Relaxed crystal structures

SrPSe3 (P21/c), relaxed in PBE:
{"group": "P2_1/c", "cell": {"a": 7.125, "b": 7.902, "c": 12.008, "beta": 124.51}, "sites": [["Sr", "4e", 0.2165, 0.1097, 0.2512], ["P", "4e", 0.1221, 0.6059, 0.0637], ["Se", "4e", 0.1058, 0.1978, 0.944], ["Se", "4e", 0.275, 0.6998, 0.958], ["Se", "4e", 0.3682, 0.0016, 0.7654]]}

CsMgP (P4/nmm), relaxed in PBE:
{"group": "P4/nmm", "origin": 2, "cell": {"a": 4.527, "c": 8.926}, "sites": [["Mg", "2a", 0.75, 0.25, 0], ["P", "2c", 0.25, 0.25, 0.1558], ["Cs", "2c", 0.25, 0.25, 0.66]]}

Cs2SiP2 (Ibam), relaxed in PBE:
{"group": "Ibam", "cell": {"a": 7.679, "b": 14.364, "c": 6.227}, "sites": [["Si", "4a", 0, 0, 0.25], ["P", "8j", 0.1474, 0.0874, 0], ["Cs", "8j", 0.1726, 0.354, 0]]}

Ba2MgP2 (Ibam), relaxed in PBE:
{"group": "Ibam", "cell": {"a": 7.085, "b": 13.114, "c": 6.497}, "sites": [["Mg", "4a", 0, 0, 0.25], ["P", "8j", 0.2112, 0.1079, 0], ["Ba", "8j", 0.173, 0.3569, 0]]}

MgSiP2 (I-42d), relaxed in PBE:
{"group": "I-42d", "cell": {"a": 5.753, "c": 10.244}, "sites": [["Mg", "4a", 0, 0, 0], ["Si", "4b", 0, 0, 0.5], ["P", "8d", 0.2922, 0.25, 0.125]]}

K2SiP2 (Ibam), relaxed in PBE:
{"group": "Ibam", "cell": {"a": 6.933, "b": 13.023, "c": 6.146}, "sites": [["Si", "4a", 0, 0, 0.25], ["P", "8j", 0.164, 0.0965, 0], ["K", "8j", 0.162, 0.3542, 0]]}

K2CuP (Cmcm), relaxed in PBE:
{"group": "Cmcm", "cell": {"a": 9.941, "b": 7.432, "c": 5.819}, "sites": [["Cu", "4a", 0, 0, 0], ["P", "4c", 0, 0.231, 0.25], ["K", "8g", 0.169, 0.6453, 0.25]]}
